Relaxed point defects in Cu2GeTeS2 (Cc)

Each is one defect in a periodic cell, named by the atoms that it adds and removes. Nearby atoms may have rearranged, and its site needn't be the most stable one. Unless it was free, the lattice is the bulk crystal's, which may come from another functional.

One S vacancy (Cu16Ge8S15Te8, charge -2), loosely relaxed in r2SCAN:
47
Lattice="-5.5466 -5.8386 6.3885 5.5466 -5.8386 -6.3885 7.8305 -5.8386 6.43" pbc="T T T"
S 7.863 -8.777 -3.125
S 4.533 -6.76 -2.972
Ge 6.742 -6.908 -2.501
Cu 3.417 -8.66 -2.257
Cu 3.625 -4.862 -2.08
S 3.531 -8.807 0.022
S 0.16 -2.639 0.034
S 6.766 -10.757 0.081
Ge 1.693 -10.306 0.077
S 9.966 -8.708 0.055
Te 6.818 -6.896 0.144
Te 0.331 -7.584 0.168
S 3.412 -4.826 0.206
Ge 8.865 -10.537 0.79
Cu 2.235 -3.012 0.932
Cu 5.582 -9.037 0.973
Cu 2.746 -6.859 0.969
Cu -1.02 -1.309 1.277
Te 2.303 -10.588 2.987
Te -0.882 -4.812 3.056
S 5.722 -12.671 3.308
S 5.733 -8.799 3.268
S 2.39 -6.803 3.282
S -1.009 -8.821 3.383
Te 5.836 -4.741 3.417
Te 9.019 -10.639 3.458
Ge 4.536 -6.998 3.908
Ge -2.083 -6.931 3.994
Cu 4.424 -14.364 4.111
Ge 7.854 -12.981 4.063
Cu 4.741 -10.713 4.052
Cu 1.188 -8.591 4.114
Cu 7.826 -8.442 4.186
Cu 1.468 -4.884 4.156
S 4.499 -10.631 6.358
S 1.196 -8.71 6.427
Te -2.077 -6.732 6.544
Ge 6.885 -10.611 6.642
Te 4.597 -6.917 6.556
Ge 0.039 -10.504 7.124
Cu 3.778 -12.526 7.325
Cu 3.273 -9.003 7.32
Cu 0.362 -6.817 7.381
Cu 6.165 -14.366 7.725
S 3.606 -12.686 9.645
S 3.592 -8.804 9.573
Cu 2.882 -10.728 10.384

One Te vacancy (Cu16Ge8S16Te7, charge -2), loosely relaxed in r2SCAN:
47
Lattice="-5.5466 -5.8386 6.3885 5.5466 -5.8386 -6.3885 7.8305 -5.8386 6.43" pbc="T T T"
S 4.504 -6.791 -3.132
Ge 6.664 -6.987 -2.548
Cu 3.273 -8.573 -2.33
Cu 3.628 -4.838 -2.293
S 0.07 -10.664 -0.002
S 3.381 -8.657 -0.011
S 3.395 -4.835 0.05
S 0.042 -2.828 0.049
S 6.76 -10.648 0.079
Te 6.828 -6.894 0.096
Ge 2.213 -10.485 0.647
Ge 8.897 -10.519 0.804
Cu 2.137 -3.106 0.926
Cu -0.811 -0.911 0.95
Cu 5.482 -8.925 0.956
Cu 2.902 -6.78 1.077
S -1.002 -8.757 3.212
Te -0.94 -4.761 3.168
S 5.752 -12.696 3.286
Te 2.409 -10.582 3.283
S 5.689 -8.823 3.256
S 2.316 -6.799 3.267
Te 5.716 -4.719 3.312
S 2.325 -2.957 3.252
Te 8.981 -10.715 3.419
Ge -2.196 -6.916 3.827
Ge 4.5 -7.003 3.871
Cu 1.095 -8.541 4.141
Cu 4.427 -14.318 4.177
Cu 4.885 -10.786 4.163
Cu 7.812 -8.544 4.179
Cu 1.437 -4.875 4.16
Ge 7.782 -13.085 4.46
S 4.634 -10.662 6.445
S 1.215 -8.689 6.435
S 4.551 -14.536 6.502
Te -2.057 -6.895 6.476
Te 4.59 -6.92 6.512
Ge 6.973 -10.828 6.78
Ge 0.018 -10.482 7.061
Cu 3.759 -12.546 7.338
Cu 3.338 -9.008 7.311
Cu 0.421 -6.754 7.38
Cu 6.509 -15.1 7.478
S 3.473 -8.783 9.575
S 3.475 -12.656 9.651
Cu 2.655 -10.678 10.504

One Cu vacancy (Cu15Ge8S16Te8, charge -1), loosely relaxed in r2SCAN:
47
Lattice="-5.5466 -5.8386 6.3885 5.5466 -5.8386 -6.3885 7.8305 -5.8386 6.43" pbc="T T T"
S 4.547 -6.826 -3.137
Ge 6.722 -6.954 -2.534
Cu 3.7 -4.887 -2.257
Cu 3.316 -8.543 -2.246
S 0.101 -10.678 0.06
S 6.777 -10.708 0.067
S 3.447 -8.709 0.053
Te 0.154 -6.919 0.093
Te 6.822 -6.927 0.114
S 3.461 -4.837 0.06
S 0.096 -2.863 0.051
Ge 2.249 -10.496 0.73
Ge 8.931 -10.519 0.676
Cu -0.758 -0.925 0.935
Cu 5.537 -8.993 0.974
Cu 2.634 -6.761 0.962
Cu 2.197 -3.14 0.954
S -1.044 -8.806 3.222
S 2.37 -6.892 3.246
S 9.035 -14.638 3.297
S 5.635 -12.648 3.267
Te 9.071 -10.609 3.321
Te 2.273 -10.448 3.347
S 5.699 -8.809 3.274
Te -0.961 -4.782 3.29
Te 5.745 -4.761 3.332
S 2.316 -2.981 3.258
Ge -2.217 -7.049 3.843
Ge 7.795 -12.841 3.891
Ge 4.482 -7.004 3.865
Cu 4.415 -14.38 4.141
Cu 4.735 -10.716 4.116
Cu 1.528 -4.96 4.135
Cu 7.798 -8.542 4.177
S 4.565 -14.542 6.446
S 4.576 -10.687 6.462
S 1.252 -8.734 6.465
Te -2.064 -6.91 6.495
Te 4.622 -6.938 6.509
Ge 0.069 -10.488 7.085
Ge 6.727 -10.512 7.086
Cu 3.727 -12.609 7.35
Cu 0.401 -6.816 7.34
Cu 6.654 -14.819 7.379
Cu 3.317 -9.005 7.396
S 3.461 -12.651 9.667
Cu 2.65 -10.73 10.579

One Ge vacancy (Cu16Ge7S16Te8, charge -4), loosely relaxed in r2SCAN:
47
Lattice="-5.5466 -5.8386 6.3885 5.5466 -5.8386 -6.3885 7.8305 -5.8386 6.43" pbc="T T T"
Cu 4.755 -6.684 -5.419
S 7.873 -8.777 -3.122
S 4.582 -6.833 -3.096
Ge 6.778 -6.87 -2.496
Cu 3.707 -4.894 -2.221
Cu 3.372 -8.516 -2.076
S 0.045 -10.699 0.038
S 6.722 -10.685 0.087
S 3.431 -8.8 0.15
Te 0.135 -7.029 0.114
S 3.349 -4.811 0.071
S 0.088 -2.784 0.079
Te 6.822 -6.881 0.158
Ge 8.878 -10.52 0.656
Cu 2.636 -6.852 0.894
Cu 2.26 -2.961 0.919
Cu 5.502 -8.939 0.968
Te 2.409 -10.647 3.003
S 5.681 -12.684 3.247
S -0.978 -8.846 3.204
S 2.313 -6.81 3.248
Te 9.053 -10.616 3.318
S 5.701 -8.822 3.3
Te -0.985 -4.768 3.274
Te 5.807 -4.778 3.304
Ge 7.828 -12.906 3.907
Ge 4.47 -7.011 3.858
Ge -2.138 -7.08 4.036
Cu 4.45 -14.42 4.144
Cu 4.72 -10.763 4.115
Cu 1.167 -8.66 4.096
Cu 7.805 -8.508 4.2
Cu 1.465 -4.877 4.155
S 4.604 -10.683 6.45
S 1.227 -8.711 6.423
S 4.507 -14.521 6.465
Te 4.578 -6.956 6.503
Te -2.212 -6.597 6.545
Ge -0.037 -10.489 7.049
Ge 6.799 -10.521 7.057
Cu 6.615 -14.942 7.329
Cu 0.238 -6.817 7.263
Cu 3.735 -12.565 7.378
Cu 3.31 -9.017 7.389
S 3.553 -12.68 9.683
S 3.549 -8.834 9.681
Cu 2.724 -10.754 10.663

One Ge vacancy (Cu16Ge7S16Te8, charge -3, atomic moments summing to 0.9 μB), loosely relaxed in r2SCAN:
47
Lattice="-5.5466 -5.8386 6.3885 5.5466 -5.8386 -6.3885 7.8305 -5.8386 6.43" pbc="T T T"
Cu 4.751 -6.7 -5.428
S 7.876 -8.774 -3.127
S 4.568 -6.837 -3.101
Ge 6.772 -6.863 -2.538
Cu 3.71 -4.896 -2.217
Cu 3.358 -8.526 -2.095
S 0.06 -10.708 0.071
S 6.723 -10.688 0.087
S 3.421 -8.8 0.14
Te 0.144 -7.007 0.112
Te 6.838 -6.883 0.122
S 3.383 -4.808 0.081
S 0.093 -2.802 0.07
Ge 8.879 -10.519 0.667
Cu 5.489 -8.929 0.947
Cu 2.655 -6.85 0.889
Cu 2.26 -2.973 0.918
Te 2.41 -10.606 2.989
S 5.678 -12.683 3.247
S -0.981 -8.842 3.212
S 2.332 -6.801 3.244
Te 9.065 -10.618 3.323
S 5.698 -8.822 3.276
Te -0.981 -4.771 3.275
Te 5.785 -4.767 3.33
Ge 7.823 -12.893 3.911
Ge 4.481 -7.015 3.874
Ge -2.143 -7.073 4.031
Cu 4.73 -10.752 4.108
Cu 1.167 -8.634 4.097
Cu 4.437 -14.397 4.166
Cu 7.797 -8.524 4.191
Cu 1.467 -4.873 4.156
S 4.588 -10.679 6.44
S 1.225 -8.714 6.425
S 4.524 -14.522 6.484
Te 4.572 -6.96 6.525
Te -2.202 -6.613 6.53
Ge -0.009 -10.499 7.06
Ge 6.782 -10.519 7.057
Cu 6.63 -14.95 7.334
Cu 0.24 -6.82 7.264
Cu 3.729 -12.563 7.377
Cu 3.3 -9.026 7.403
S 3.544 -12.689 9.682
S 3.523 -8.851 9.705
Cu 2.7 -10.785 10.674

One interstitial S atom (Cu16Ge8S17Te8, charge -2), loosely relaxed in r2SCAN:
49
Lattice="-5.5466 -5.8386 6.3885 5.5466 -5.8386 -6.3885 7.8305 -5.8386 6.43" pbc="T T T"
S 4.597 -6.841 -3.093
Ge 6.748 -6.992 -2.495
Cu 3.574 -4.99 -2.25
Cu 3.673 -8.555 -1.985
Te 0.085 -6.977 0.021
S 3.218 -5.041 0.049
S 0.085 -10.764 0.052
S 6.806 -10.646 0.091
Te 6.822 -6.93 0.137
S 0.088 -2.893 0.097
S 3.546 -8.796 0.251
Ge 5.386 -4.759 0.453
Ge 2.289 -10.662 0.612
Ge 8.945 -10.527 0.749
Cu 2.206 -3.176 0.905
Cu 2.464 -6.948 1.014
Cu -0.745 -0.965 0.986
Cu 5.628 -9.008 1.132
Cu 5.809 -12.199 1.38
S -1.237 -8.951 3.006
Te 2.401 -10.594 3.23
S 2.308 -2.995 3.22
S 2.346 -6.808 3.29
Te -0.89 -4.852 3.327
Te 8.965 -10.729 3.358
S 5.69 -8.71 3.39
Cu 0.929 -8.555 3.464
S 5.414 -12.348 3.625
S 9.42 -14.704 3.747
Ge 7.694 -13.075 3.69
Ge -2.203 -7.095 3.809
Ge 4.569 -6.783 3.854
Cu 4.371 -14.297 4.107
Cu 7.801 -8.597 4.234
Cu 1.531 -4.901 4.197
Cu 4.714 -10.424 4.474
S 0.552 -8.917 5.715
S 4.479 -14.536 6.397
Te -1.906 -7.031 6.47
Te 4.673 -6.88 6.512
S 4.542 -10.622 6.706
Ge 6.764 -10.581 7.137
Cu 6.594 -14.878 7.157
Cu 3.731 -12.637 7.428
Cu 3.735 -8.946 7.877
S 1.655 -8.166 8.087
Te 0.301 -10.336 9.49
S 3.452 -12.723 9.727
Cu 2.733 -10.757 10.582

One interstitial Te atom (Cu16Ge8S16Te9, charge -2), loosely relaxed in r2SCAN:
49
Lattice="-5.5466 -5.8386 6.3885 5.5466 -5.8386 -6.3885 7.8305 -5.8386 6.43" pbc="T T T"
Cu 4.742 -6.561 -5.301
S 7.806 -8.734 -3.109
S 4.548 -6.797 -3.041
Ge 6.679 -7.01 -2.291
Cu 3.328 -8.516 -2.179
Cu 3.945 -4.787 -2.09
S 2.455 -4.958 -0.347
S 6.599 -10.657 0.022
S 0.246 -10.695 0.098
S 10.02 -8.779 0.118
S 3.45 -8.68 0.108
Te 6.881 -6.835 0.291
Ge 8.706 -10.523 0.741
Ge 2.385 -10.549 0.757
Cu 2.283 -6.914 0.866
Cu 1.871 -3.083 0.899
Cu 5.526 -8.919 1.04
Te 4.243 -4.427 1.552
S -0.905 -8.778 3.171
S 2.414 -6.725 3.208
S 9.082 -14.64 3.335
S 5.687 -12.701 3.255
Te 9.063 -10.592 3.328
S 5.644 -8.816 3.331
Te -0.959 -4.735 3.282
Te 2.424 -10.614 3.373
Te 6.032 -4.845 3.691
Ge 7.819 -12.854 3.947
Ge -2.123 -7.027 3.866
Ge 4.542 -6.947 4.021
Cu 1.224 -8.385 4.075
Cu 1.466 -4.88 4.145
Cu 4.463 -14.409 4.194
Cu 4.855 -10.792 4.207
Cu 7.745 -8.559 4.189
Ge 0.201 -10.3 5.914
S 1.546 -8.503 6.385
S 4.546 -10.73 6.511
S 7.636 -8.536 6.495
Te -2.066 -7.021 6.518
Te 7.67 -12.953 6.552
Te 4.6 -6.847 6.659
Ge 6.699 -10.51 7.06
Cu 0.381 -6.802 7.334
Cu 6.511 -15.124 7.372
Cu 3.782 -12.659 7.409
Cu 3.483 -8.988 7.455
S 3.551 -12.728 9.712
Cu 2.977 -10.777 10.67

One interstitial Te atom (Cu16Ge8S16Te9, charge -1, atomic moments summing to 0.8 μB), loosely relaxed in r2SCAN:
49
Lattice="-5.5466 -5.8386 6.3885 5.5466 -5.8386 -6.3885 7.8305 -5.8386 6.43" pbc="T T T"
Cu 4.74 -6.628 -5.323
S 7.848 -8.754 -3.129
S 4.574 -6.823 -3.056
Ge 6.715 -7.024 -2.331
Cu 3.33 -8.511 -2.165
Cu 3.933 -4.821 -2.163
S 2.411 -4.898 -0.459
S 6.615 -10.651 0.025
S 0.183 -10.689 0.128
S 3.433 -8.665 0.123
Te -0.08 -7.07 0.119
Te 6.871 -6.851 0.257
Ge 8.74 -10.507 0.671
Ge 2.323 -10.508 0.771
Cu 1.956 -3.04 0.86
Cu 5.514 -8.93 1.036
Cu 2.428 -6.773 0.956
Te 4.113 -4.663 1.468
Te 9.039 -10.59 3.24
S -0.916 -8.764 3.178
S 5.692 -12.709 3.272
S 5.664 -8.816 3.326
S 2.386 -6.793 3.322
Te -0.956 -4.728 3.294
S 9.083 -14.652 3.364
Te 2.448 -10.622 3.375
Te 5.983 -4.834 3.647
Ge 7.837 -12.846 3.926
Ge -2.132 -7.011 3.866
Ge 4.554 -6.979 4.053
Cu 1.473 -4.874 4.145
Cu 4.472 -14.419 4.2
Cu 4.881 -10.787 4.206
Cu 7.768 -8.555 4.172
Cu 1.195 -8.47 4.182
Ge 0.18 -10.327 5.879
S 4.471 -14.563 6.499
S 4.569 -10.719 6.507
S 1.482 -8.555 6.496
S 7.689 -8.566 6.48
Te -2.053 -6.941 6.507
Te 4.582 -6.879 6.667
Ge 6.715 -10.511 7.081
Cu 6.519 -15.006 7.364
Cu 3.766 -12.616 7.437
Cu 0.369 -6.776 7.352
Cu 3.466 -9.023 7.493
S 3.54 -12.7 9.731
Cu 2.914 -10.77 10.705

One interstitial Ge atom (Cu16Ge9S16Te8, charge +2), loosely relaxed in r2SCAN:
49
Lattice="-5.5466 -5.8386 6.3885 5.5466 -5.8386 -6.3885 7.8305 -5.8386 6.43" pbc="T T T"
S 4.587 -6.849 -3.171
S 7.946 -8.728 -3.04
Ge 6.694 -6.935 -2.451
Cu 3.742 -4.917 -2.383
Cu 3.3 -8.474 -2.205
S 3.583 -4.724 -0.093
S 0.123 -10.716 0.016
Te 0.076 -7.01 -0.026
Cu 2.655 -6.769 -0.015
S 0.14 -2.87 0.036
S 3.544 -8.779 0.06
S 6.801 -10.661 0.217
Te 6.876 -6.931 0.167
Ge 2.249 -10.534 0.668
Ge 8.985 -10.503 0.727
Cu -0.68 -0.948 0.925
Cu 2.215 -3.078 1.022
Cu 5.588 -8.939 1.076
Ge 1.756 -5.383 1.919
S 5.677 -12.679 3.246
S -0.956 -8.811 3.199
Te 2.452 -10.593 3.3
Te 9.1 -10.601 3.338
S 5.723 -8.836 3.331
Te -0.972 -4.758 3.286
Te 5.738 -4.747 3.349
S 2.362 -6.859 3.72
Ge 7.843 -12.873 3.764
Ge -2.179 -7.046 3.871
Ge 4.613 -7.023 4.016
Cu 4.506 -14.347 4.227
Cu 4.891 -10.775 4.186
Cu 1.07 -8.66 4.198
Cu 7.829 -8.53 4.178
Cu 1.53 -4.755 4.373
S 4.618 -14.537 6.494
S 4.586 -10.703 6.464
S 1.294 -8.716 6.487
Te -2.001 -6.906 6.495
Te 4.696 -6.931 6.624
Ge 6.729 -10.511 7.04
Ge 0.147 -10.521 7.113
Cu 6.692 -14.916 7.37
Cu 3.78 -12.612 7.377
Cu 3.38 -9.009 7.376
Cu 0.446 -6.807 7.352
S 3.509 -12.679 9.668
S 3.532 -8.85 9.656
Cu 2.671 -10.76 10.54

One interstitial Ge atom (Cu16Ge9S16Te8, charge +1, atomic moments summing to 0.7 μB), loosely relaxed in r2SCAN:
49
Lattice="-5.5466 -5.8386 6.3885 5.5466 -5.8386 -6.3885 7.8305 -5.8386 6.43" pbc="T T T"
S 4.607 -6.859 -3.187
S 7.927 -8.744 -3.031
Ge 6.709 -6.947 -2.439
Cu 3.754 -4.934 -2.399
Cu 3.297 -8.471 -2.225
Cu 2.73 -6.745 -0.089
S 3.624 -4.705 -0.127
S 0.134 -10.708 0.009
S 3.574 -8.778 0.049
S 0.15 -2.87 0.023
Te 0.189 -7.025 0.068
S 6.809 -10.669 0.226
Te 6.869 -6.931 0.178
Ge 2.264 -10.525 0.658
Ge 8.992 -10.509 0.751
Cu -0.645 -0.947 0.915
Cu 2.207 -3.112 1.025
Cu 5.597 -8.952 1.097
Ge 1.729 -5.448 1.934
S 5.619 -12.657 3.224
S -0.975 -8.807 3.202
Te 2.419 -10.582 3.287
S 5.733 -8.822 3.347
Te -0.975 -4.747 3.293
Te 9.097 -10.625 3.351
Te 5.744 -4.729 3.359
S 2.351 -6.885 3.712
Ge 7.774 -12.874 3.852
Ge -2.184 -7.029 3.866
Ge 4.605 -7.003 4.018
Cu 4.484 -14.343 4.223
Cu 4.842 -10.749 4.163
Cu 1.035 -8.67 4.221
Cu 7.851 -8.532 4.173
Cu 1.505 -4.779 4.386
S 4.552 -10.697 6.443
S 4.623 -14.541 6.494
S 1.301 -8.71 6.495
Te -2.025 -6.929 6.493
Te 4.72 -6.93 6.627
Ge 6.72 -10.527 7.019
Ge 0.156 -10.516 7.113
Cu 0.423 -6.808 7.344
Cu 6.699 -14.909 7.368
Cu 3.772 -12.612 7.361
Cu 3.391 -8.991 7.376
S 3.507 -12.665 9.66
S 3.517 -8.816 9.65
Cu 2.685 -10.739 10.535

S in place of one Cu atom (Cu15Ge8S17Te8, charge +1), loosely relaxed in r2SCAN:
48
Lattice="-5.5466 -5.8386 6.3885 5.5466 -5.8386 -6.3885 7.8305 -5.8386 6.43" pbc="T T T"
S 4.529 -6.834 -3.174
Ge 6.665 -7.023 -2.524
Cu 3.676 -4.889 -2.354
Cu 3.244 -8.521 -2.268
S 3.48 -4.783 -0.062
S 0.033 -10.662 0.045
S 3.527 -8.737 0.012
Te 0.087 -6.887 0.019
S 0.09 -2.879 0.032
S 6.802 -10.722 0.054
Te 6.834 -6.94 0.107
Ge 2.165 -10.509 0.686
Ge 8.955 -10.52 0.684
Cu 2.208 -3.148 0.919
Cu -0.724 -0.941 0.918
Cu 5.581 -9.054 0.964
S 3.112 -6.756 1.344
S 5.597 -12.66 3.219
S -1.053 -8.793 3.207
S 2.32 -2.983 3.228
S 8.971 -14.63 3.289
Te 2.368 -10.605 3.312
Te 9.028 -10.623 3.31
S 5.689 -8.838 3.254
Te 5.699 -4.752 3.309
Te -0.993 -4.747 3.278
S 2.289 -6.884 3.565
Ge 7.724 -12.842 3.88
Ge -2.254 -6.987 3.86
Ge 4.54 -7.025 3.937
Cu 4.407 -14.376 4.149
Cu 4.824 -10.737 4.171
Cu 0.992 -8.628 4.2
Cu 7.779 -8.547 4.17
Cu 1.465 -4.874 4.163
S 4.548 -14.527 6.442
S 4.534 -10.669 6.462
S 1.239 -8.701 6.467
Te -2.069 -6.884 6.488
Te 4.663 -6.938 6.567
Ge 0.084 -10.515 7.069
Ge 6.691 -10.515 7.055
Cu 6.638 -14.761 7.321
Cu 0.373 -6.779 7.323
Cu 3.727 -12.597 7.359
Cu 3.326 -8.977 7.392
S 3.434 -12.654 9.661
Cu 2.604 -10.728 10.569

Te in place of one Cu atom (Cu15Ge8S16Te9, charge +1), loosely relaxed in r2SCAN:
48
Lattice="-5.5466 -5.8386 6.3885 5.5466 -5.8386 -6.3885 7.8305 -5.8386 6.43" pbc="T T T"
S 4.539 -6.864 -3.157
Ge 6.673 -7.02 -2.501
Cu 3.69 -4.905 -2.431
Cu 3.246 -8.555 -2.315
S 3.597 -4.607 -0.14
S 0.048 -10.699 0.038
S 3.522 -8.832 -0.03
S 0.101 -2.9 0.034
S 6.78 -10.685 0.099
Te 6.829 -6.939 0.129
Ge 2.167 -10.546 0.688
Ge 8.948 -10.536 0.685
Cu 2.195 -3.142 0.942
Cu -0.686 -0.964 0.949
Cu 5.572 -9.036 1.03
Te 3.022 -6.62 1.386
S 5.561 -12.651 3.177
S -1.052 -8.788 3.174
Te -0.981 -4.769 3.227
S 2.323 -2.979 3.234
Te 2.367 -10.604 3.312
Te 9.031 -10.62 3.31
S 5.691 -8.838 3.292
Te 5.726 -4.725 3.351
Ge 7.701 -12.855 3.793
Ge -2.258 -6.988 3.827
S 2.232 -6.875 3.829
Ge 4.53 -7.005 3.93
Cu 4.406 -14.362 4.148
Cu 4.816 -10.744 4.172
Cu 0.942 -8.699 4.231
Cu 7.784 -8.548 4.178
Cu 1.435 -4.803 4.218
S 4.532 -14.541 6.439
Te 7.797 -12.816 6.354
S 4.537 -10.682 6.459
S 1.299 -8.662 6.484
Te -2.082 -6.901 6.463
Te 4.721 -6.906 6.574
Ge 6.701 -10.55 7.023
Ge 0.172 -10.462 7.106
Cu 6.601 -14.851 7.322
Cu 0.354 -6.765 7.289
Cu 3.722 -12.606 7.351
Cu 3.398 -8.94 7.363
S 3.432 -8.807 9.644
S 3.428 -12.661 9.651
Cu 2.624 -10.731 10.566

Cu in place of one S atom (Cu17Ge8S15Te8, charge +1), loosely relaxed in r2SCAN:
48
Lattice="-5.5466 -5.8386 6.3885 5.5466 -5.8386 -6.3885 7.8305 -5.8386 6.43" pbc="T T T"
S 4.581 -6.808 -3.009
Ge 6.77 -6.976 -2.464
Cu 3.337 -8.558 -2.212
Cu 3.743 -4.866 -2.146
S 3.294 -8.834 0.045
S 0.147 -2.963 0.006
S 6.767 -10.667 0.071
Te 0.218 -6.918 0.091
S 3.53 -4.837 0.141
Te 6.818 -6.967 0.169
Ge 1.729 -10.562 0.402
Ge 8.913 -10.468 0.728
Cu 5.401 -9.057 0.97
Cu 2.71 -6.816 0.957
Cu 2.253 -3.122 0.952
Cu -0.785 -1.368 1.226
Te 2.351 -10.617 3.129
S 5.692 -12.63 3.272
Te 9.137 -10.593 3.348
S -0.928 -8.816 3.309
S 5.707 -8.824 3.261
S 2.402 -6.8 3.279
Te -0.924 -4.767 3.272
S 2.362 -2.966 3.254
Te 5.838 -4.712 3.387
Ge 7.845 -12.826 3.893
Ge -2.148 -7.009 3.919
Ge 4.556 -6.992 3.857
Cu 4.452 -14.341 4.115
Cu 4.802 -10.717 4.143
Cu 1.217 -8.566 4.141
Cu 7.806 -8.54 4.144
Cu 1.524 -4.882 4.161
Cu 7.194 -16.754 6.24
S 4.599 -14.536 6.423
S 4.536 -10.684 6.439
S 1.284 -8.616 6.435
Te -2.146 -6.825 6.506
Te 4.791 -6.785 6.512
Ge 6.697 -10.565 7.076
Ge 0.162 -10.466 7.076
Cu 3.74 -12.624 7.335
Cu 3.38 -8.921 7.337
Cu 0.379 -6.738 7.357
Cu 6.495 -14.528 7.545
S 3.551 -8.764 9.626
S 3.534 -12.688 9.668
Cu 2.773 -10.715 10.376

Cu in place of one S atom (Cu17Ge8S15Te8, charge -1), loosely relaxed in r2SCAN:
48
Lattice="-5.5466 -5.8386 6.3885 5.5466 -5.8386 -6.3885 7.8305 -5.8386 6.43" pbc="T T T"
Cu 4.96 -6.3 -5.468
S 7.833 -8.8 -3.127
S 4.553 -6.749 -3.144
Ge 6.692 -6.954 -2.484
Cu 3.403 -8.602 -2.264
Cu 3.615 -4.964 -2.076
S 3.366 -8.949 0.021
S 6.705 -10.756 0.07
S 9.914 -8.765 0.077
S 0.05 -2.483 0.079
Te 0.079 -7.464 0.159
Te 6.731 -6.954 0.154
S 3.31 -4.922 0.196
Ge 1.756 -10.703 0.513
Ge 8.796 -10.587 0.8
Cu 2.585 -6.985 0.91
Cu 2.121 -3.095 0.902
Cu 5.439 -9.077 0.956
Te -0.887 -4.798 3.085
Te 2.389 -10.627 3.174
S 5.695 -12.706 3.291
S 5.711 -8.806 3.26
S 2.389 -6.838 3.283
S -1.017 -8.865 3.418
Te 5.791 -4.735 3.426
Te 8.993 -10.645 3.473
Ge 4.526 -7.021 3.95
Ge -2.121 -6.931 3.901
Ge 7.828 -12.975 4.021
Cu 4.374 -14.366 4.13
Cu 4.846 -10.737 4.118
Cu 1.169 -8.589 4.128
Cu 7.783 -8.467 4.234
Cu 1.463 -4.927 4.153
Cu 7.549 -15.867 6.027
S 4.543 -10.677 6.397
S 1.205 -8.717 6.435
Te -2.087 -6.889 6.503
Te 4.719 -6.86 6.607
Ge 6.919 -10.488 6.693
Ge -0.026 -10.508 7.096
Cu 3.71 -12.576 7.285
Cu 3.338 -8.966 7.291
Cu 0.354 -6.834 7.378
Cu 6.135 -14.76 7.757
S 3.56 -12.741 9.606
S 3.595 -8.798 9.568
Cu 2.767 -10.759 10.132

Cu in place of one S atom (Cu17Ge8S15Te8, charge -3), loosely relaxed in r2SCAN:
48
Lattice="-5.5466 -5.8386 6.3885 5.5466 -5.8386 -6.3885 7.8305 -5.8386 6.43" pbc="T T T"
Cu 4.89 -6.319 -5.424
S 7.889 -8.776 -3.14
S 4.624 -6.76 -3.121
Ge 6.754 -6.947 -2.391
Cu 3.453 -8.579 -2.251
Cu 3.72 -4.932 -2.102
S 6.604 -10.72 0.013
S 3.332 -8.96 0.015
S 2.893 -5.007 -0.021
S 9.832 -8.754 0.132
Te -0.041 -7.6 0.143
S -0.038 -2.484 0.072
Te 6.631 -6.792 0.202
Ge 1.689 -10.729 0.476
Ge 8.683 -10.6 0.754
Cu 5.423 -8.975 0.947
Cu 2.459 -7.04 0.874
Cu 2.04 -3.094 0.893
Te 2.421 -10.643 3.146
Te -0.872 -4.811 3.066
S 2.503 -6.776 3.241
S 5.731 -12.711 3.266
S 5.731 -8.788 3.265
Te 9.041 -10.653 3.403
S -0.898 -8.874 3.393
Te 6.033 -4.714 3.705
Ge -2.047 -6.971 3.909
Ge 7.861 -12.968 4.029
Ge 4.636 -6.939 3.985
Cu 4.87 -10.746 4.099
Cu 1.295 -8.54 4.091
Cu 1.496 -4.903 4.114
Cu 4.427 -14.391 4.188
Cu 7.825 -8.511 4.226
Cu 7.421 -15.992 5.97
S 4.571 -10.712 6.387
S 1.315 -8.678 6.365
Te -2.093 -6.926 6.51
Te 4.688 -6.859 6.633
Ge 6.95 -10.547 6.665
Ge -0.353 -10.242 7.216
Cu 3.605 -12.531 7.32
Cu 3.383 -9.011 7.278
Cu 0.379 -6.865 7.337
Cu 6.035 -14.948 7.824
S 3.631 -12.764 9.634
S 3.669 -8.753 9.551
Cu 3.027 -10.744 10.203

Cu in place of one S atom (Cu17Ge8S15Te8, charge -4, atomic moments summing to 0.7 μB), loosely relaxed in r2SCAN:
48
Lattice="-5.5466 -5.8386 6.3885 5.5466 -5.8386 -6.3885 7.8305 -5.8386 6.43" pbc="T T T"
S 7.91 -8.763 -3.12
S 4.606 -6.782 -3.068
Ge 6.769 -6.909 -2.421
Cu 3.447 -8.615 -2.271
Cu 3.674 -4.902 -2.155
S 6.587 -10.713 0.011
S 3.424 -8.847 0.012
S 2.885 -4.956 -0.041
S -0.074 -2.411 0.119
Ge 1.83 -10.612 0.198
S 9.865 -8.762 0.19
Te -0.116 -7.677 0.169
Te 6.685 -6.758 0.186
Ge 8.664 -10.577 0.74
Cu 2.369 -6.992 0.833
Ge 5.16 -4.47 0.887
Cu 2.005 -3.057 0.908
Cu 5.5 -8.926 0.965
Cu 12.453 -12.114 1.093
Te 2.414 -10.628 3.038
Te -0.857 -4.816 3.051
S 2.49 -6.771 3.224
S 5.734 -12.708 3.266
S 5.741 -8.758 3.281
Te 8.997 -10.618 3.392
S -0.887 -8.87 3.375
Ge -2.019 -6.992 3.897
Ge 4.631 -6.901 3.979
Ge 7.858 -12.952 4.072
Cu 4.825 -10.732 4.055
Cu 1.309 -8.566 4.084
Cu 1.502 -4.894 4.113
Cu 4.466 -14.431 4.233
Cu 7.827 -8.449 4.274
Cu 7.452 -16.088 6.023
S 4.6 -10.693 6.359
S 1.233 -8.742 6.367
Te -2.07 -6.925 6.491
Ge 7 -10.512 6.637
Te 4.53 -6.921 6.602
Cu 3.659 -12.502 7.315
Cu 3.298 -9.091 7.261
Cu 0.384 -6.873 7.335
Cu 6.071 -15.409 7.862
S 3.661 -8.715 9.515
S 3.658 -12.739 9.632
Te 0.583 -10.569 10.169
Cu 3.22 -10.709 10.382
